Relaxed structures from a DFT study of a 3-layer stack of WSe2 in AbA BcB AbA stacking; sites lettered from the bottom, anions in capitals

They can include metastable forms, forms that only their symmetry keeps from distorting, and reference structures, such as a clean host or a free molecule. Many lattices were held, and may come from another functional.

A free-standing sheet (6 Se and 3 W atoms), relaxed in optB86b-vdW:
9
Lattice="2.855 -1.6483 0 2.855 1.6483 0 0 0 31" pbc="T T F"
Se 0 0 7.24
W 1.903 0 8.927
Se 0 0 10.616
Se 1.903 0 13.812
W 3.807 0 15.5
Se 1.903 0 17.188
Se 0 0 20.384
W 1.903 0 22.073
Se 0 0 23.76
